Relaxed point defects in Ca6Sn2O (Fm-3m)

Each is one defect in a periodic cell, named by the atoms that it adds and removes. Nearby atoms may have rearranged, and its site needn't be the most stable one. Unless it was free, the lattice is the bulk crystal's, which may come from another functional.

One interstitial Mg atom (Ca36MgO6Sn12, charge +2), relaxed in r2SCAN:
55
Lattice="9.8309 -4.9154 4.9154 9.8309 4.9154 -4.9154 4.9154 9.8309 4.9154" pbc="T T T"
Ca 10.578 4.874 -2.69
Sn 12.351 7.399 -2.428
Mg 7.88 4.884 -1.934
Ca 9.732 2.42 -0.075
Ca 9.746 7.344 -0.102
Ca 12.221 0.031 -0.008
Ca 4.952 2.518 0.021
Ca 14.791 2.484 -0.008
O 14.754 4.891 0.02
Ca 17.167 4.914 -0.022
Ca 14.779 7.294 0.01
O 9.821 9.773 -0.007
Ca 12.201 9.751 0.046
Ca 14.793 12.338 0.011
O 4.855 4.906 0.131
Ca 12.416 4.878 0.112
Ca 7.142 4.9 0.746
Sn 12.311 -2.44 2.439
Ca 9.839 0.014 2.4
Sn 17.15 2.568 2.417
Ca 14.757 4.925 2.434
Ca 9.88 9.729 2.373
Ca 19.635 9.773 2.417
Sn 12.257 12.115 2.423
Sn 7.407 -2.476 2.476
Ca 4.899 -0.017 2.52
Ca 14.586 0.006 2.541
Sn 7.37 2.372 2.539
Sn 12.29 2.455 2.469
Ca 4.634 4.938 2.522
Ca 19.677 4.94 2.525
Sn 12.282 7.337 2.454
Sn 17.208 7.344 2.474
Sn 7.413 7.401 2.519
Ca 14.77 9.771 2.507
Sn 17.291 12.186 2.469
Ca 9.964 4.904 2.595
Ca 7.448 9.872 4.649
Ca 22.204 9.802 4.78
Ca 9.836 -2.538 4.913
Ca 12.296 -0.028 4.933
Ca 14.736 2.377 4.941
Ca 9.841 2.495 4.943
Ca 7.426 4.878 4.888
O 9.849 4.89 4.937
Ca 17.268 4.925 4.936
Ca 19.648 7.31 4.936
Ca 14.774 7.426 4.934
O 5.056 9.818 4.858
Ca 12.335 9.758 4.947
O 14.733 9.836 4.906
Ca 12.261 4.91 4.992
Ca 9.834 7.29 4.971
Sn 12.269 2.46 7.397
Ca 14.792 4.908 7.401

One interstitial Mg atom (Ca36MgO6Sn12), relaxed in r2SCAN:
55
Lattice="9.8309 -4.9154 4.9154 9.8309 4.9154 -4.9154 4.9154 9.8309 4.9154" pbc="T T T"
Ca 9.697 5.028 -2.565
Sn 11.891 2.696 -2.475
Sn 12.277 7.376 -2.471
Ca 7.284 4.894 -0.06
Ca 17.138 4.883 -0.094
Ca 12.222 9.781 -0.079
Ca 9.769 2.412 -0.042
Ca 4.879 2.489 -0.014
Ca 12.307 4.915 -0.029
Ca 9.811 7.417 0.009
Ca 14.782 7.361 0.005
O 9.819 9.816 0.005
Ca 14.652 12.365 0.007
Ca 7.404 -0.013 0.051
O 14.74 4.985 0.06
Ca 14.772 2.637 0.534
Ca 19.836 9.027 2.135
Ca 10.002 -0.047 2.284
Sn 7.321 2.437 2.4
Sn 12.273 2.422 2.44
Ca 5.016 4.909 2.414
Ca 9.737 4.866 2.43
Ca 14.773 5.114 2.431
Sn 17.183 7.315 2.445
Sn 12.277 7.379 2.42
Ca 9.843 9.816 2.398
Ca 14.657 -0.12 2.527
Ca 4.858 0.144 2.526
Sn 17.21 2.5 2.489
Ca 19.604 4.913 2.483
Sn 7.371 7.358 2.457
Ca 14.597 9.831 2.489
Sn 12.238 12.283 2.451
Mg 19.382 11.708 2.727
Ca 9.766 2.368 4.559
Ca 17.253 9.927 4.606
Ca 9.889 7.248 4.722
Ca 9.838 -2.496 4.843
O 9.871 4.711 4.757
Ca 12.24 4.865 4.779
Ca 22.06 9.93 4.786
O 14.732 -0.022 4.899
Ca 14.74 2.383 4.861
Ca 17.246 4.887 4.933
Ca 14.777 7.452 4.914
Ca 7.272 9.794 4.901
O 14.741 9.836 4.855
Ca 12.34 -0.017 4.984
Ca 19.651 7.254 5.01
Ca 7.472 5.017 5.107
Sn 12.34 7.417 7.311
Sn 17.18 7.35 7.339
Sn 12.418 2.304 7.356
Ca 14.711 4.886 7.39
O 14.662 4.964 9.77

One interstitial Mg atom (Ca36MgO6Sn12, charge -2), relaxed in r2SCAN:
55
Lattice="9.8309 -4.9154 4.9154 9.8309 4.9154 -4.9154 4.9154 9.8309 4.9154" pbc="T T T"
Ca 9.583 5.016 -2.545
Sn 12.317 7.334 -2.469
Ca 12.34 4.686 -0.26
Ca 14.51 12.329 -0.151
Ca 4.844 2.479 -0.048
Ca 7.288 4.891 0.02
Ca 14.783 7.34 0.025
Ca 9.857 7.381 0.015
Ca 12.203 9.771 -0.017
Ca 9.624 2.363 0.091
O 14.923 5.011 0.086
Ca 17.257 4.955 0.074
Ca 14.983 2.609 0.242
Ca 19.894 9.529 2.258
Ca 9.895 -0.087 2.352
Sn 12.358 2.409 2.406
Ca 4.938 4.848 2.404
Ca 9.876 4.842 2.442
Ca 14.74 5.029 2.393
Sn 12.291 7.324 2.375
Ca 9.751 9.829 2.39
Sn 12.178 12.247 2.45
Sn 16.06 12.287 2.416
Ca 14.727 -0.065 2.485
Sn 7.375 2.489 2.458
Sn 17.212 2.496 2.486
Ca 19.711 4.894 2.497
Sn 7.4 7.336 2.452
Sn 17.271 7.376 2.459
Ca 14.546 9.694 2.502
Mg 18.671 12.235 2.454
Ca 5.173 0.194 2.602
Ca 9.834 2.472 4.743
Ca 10.084 7.179 4.669
Ca 17.181 10.022 4.679
O 10.01 4.778 4.769
Ca 12.345 4.798 4.834
Ca 22.143 9.891 4.798
Ca 9.92 -2.541 4.856
Ca 12.357 0.005 4.896
O 14.739 -0.033 4.887
Ca 14.791 2.37 4.892
Ca 17.271 4.883 4.854
O 19.653 4.897 4.902
Ca 19.635 7.297 4.938
Ca 14.814 7.428 4.949
Ca 12.309 9.765 4.924
O 14.683 9.777 4.918
Ca 7.429 5.118 5.092
Ca 7.305 9.568 5.138
Sn 12.301 2.377 7.289
Sn 12.399 7.343 7.349
Sn 17.192 7.372 7.326
Ca 14.845 4.93 7.41
O 14.662 4.936 9.763

One interstitial Mg atom (Ca36MgO6Sn12, charge -1, atomic moments summing to 0.3 μB), relaxed in r2SCAN:
55
Lattice="9.8309 -4.9154 4.9154 9.8309 4.9154 -4.9154 4.9154 9.8309 4.9154" pbc="T T T"
Ca 9.887 4.895 -2.71
Sn 12.312 7.384 -2.471
Ca 7.124 4.969 -0.067
Ca 14.793 12.339 -0.063
Ca 9.778 2.201 0.003
Ca 4.902 2.509 -0.003
Ca 14.831 2.504 -0.009
Mg 9.829 4.912 0.006
O 14.845 4.915 0.002
Ca 17.182 4.939 -0.029
Ca 14.764 7.326 -0.004
Ca 9.889 7.628 -0.016
Ca 12.256 9.921 -0.023
Ca 12.536 4.871 0.056
Ca 9.862 -0.045 2.411
Sn 17.197 2.477 2.433
Ca 4.908 4.895 2.407
Ca 14.834 4.898 2.416
Ca 19.688 9.823 2.439
Ca 9.881 9.863 2.409
Sn 12.277 12.273 2.436
Ca 4.931 0.026 2.507
Ca 14.654 0.022 2.497
Sn 12.295 2.443 2.476
Sn 7.355 2.452 2.464
Ca 19.632 4.967 2.503
Sn 7.368 7.391 2.463
Sn 12.302 7.388 2.476
Sn 17.219 7.367 2.462
Ca 14.696 9.79 2.505
Sn 17.211 12.271 2.451
Ca 9.779 4.948 2.715
Ca 7.34 9.853 4.822
Ca 9.808 -2.504 4.895
Ca 12.311 -0.022 4.943
O 14.648 0.005 4.91
Ca 14.659 2.418 4.92
Ca 9.856 2.509 4.93
Ca 12.246 4.952 4.915
O 19.65 5.019 4.9
Ca 14.767 7.396 4.896
Ca 19.644 7.35 4.938
Ca 12.323 9.742 4.935
O 14.759 9.728 4.929
Ca 17.161 9.825 4.876
Ca 22.163 9.797 4.918
Ca 7.407 4.897 5.007
O 9.843 4.905 5.022
Ca 17.248 4.917 4.951
Ca 9.785 7.328 4.984
Sn 12.275 2.468 7.366
Ca 14.724 4.92 7.395
Sn 12.305 7.364 7.378
Sn 17.192 7.379 7.365
O 14.736 4.929 9.728

One interstitial Mg atom (Ca36MgO6Sn12, charge +1, atomic moments summing to 0.3 μB), relaxed in r2SCAN:
55
Lattice="9.8309 -4.9154 4.9154 9.8309 4.9154 -4.9154 4.9154 9.8309 4.9154" pbc="T T T"
Ca 10.504 4.886 -2.667
Sn 12.35 7.386 -2.439
Mg 7.782 4.859 -1.922
Ca 9.675 2.483 -0.096
Ca 9.693 7.28 -0.115
O 9.826 0.014 -0.002
Ca 12.214 0.063 -0.01
Ca 4.984 2.524 0.001
Ca 14.807 2.486 0.004
O 14.755 4.9 0.017
Ca 17.166 4.927 -0.029
Ca 14.782 7.294 0.024
Ca 12.182 9.704 0.035
O 9.809 9.753 -0.018
Ca 14.771 12.336 0.014
O 4.865 4.899 0.148
Ca 12.408 4.875 0.122
Ca 7.16 4.913 0.808
Ca 9.847 0.041 2.393
Sn 17.166 2.584 2.351
Ca 14.77 4.92 2.437
Ca 9.882 9.722 2.361
Ca 19.627 9.783 2.424
Sn 12.249 12.071 2.352
Ca 4.897 -0.011 2.525
Ca 14.581 -0.001 2.535
Sn 7.377 2.364 2.545
Sn 12.319 2.453 2.498
Ca 4.633 4.931 2.525
Ca 19.667 4.911 2.525
Sn 12.309 7.334 2.479
Sn 17.218 7.35 2.477
Sn 7.416 7.418 2.543
Ca 14.758 9.792 2.512
Sn 17.276 12.215 2.454
Ca 10.01 4.901 2.604
Ca 7.447 9.872 4.692
Ca 22.211 9.812 4.766
Ca 9.83 -2.531 4.897
Ca 12.309 -0.025 4.93
Ca 14.761 2.362 4.925
Ca 7.435 4.886 4.885
Ca 17.276 4.922 4.925
Ca 19.672 7.312 4.938
Ca 14.783 7.433 4.934
O 5.04 9.821 4.856
Ca 12.348 9.757 4.941
Ca 9.849 2.495 4.957
O 9.862 4.89 4.952
Ca 12.279 4.906 5.01
Ca 9.849 7.291 4.968
Sn 12.269 2.455 7.386
Ca 14.813 4.899 7.399
Sn 12.328 7.361 7.383
Sn 17.223 7.387 7.355
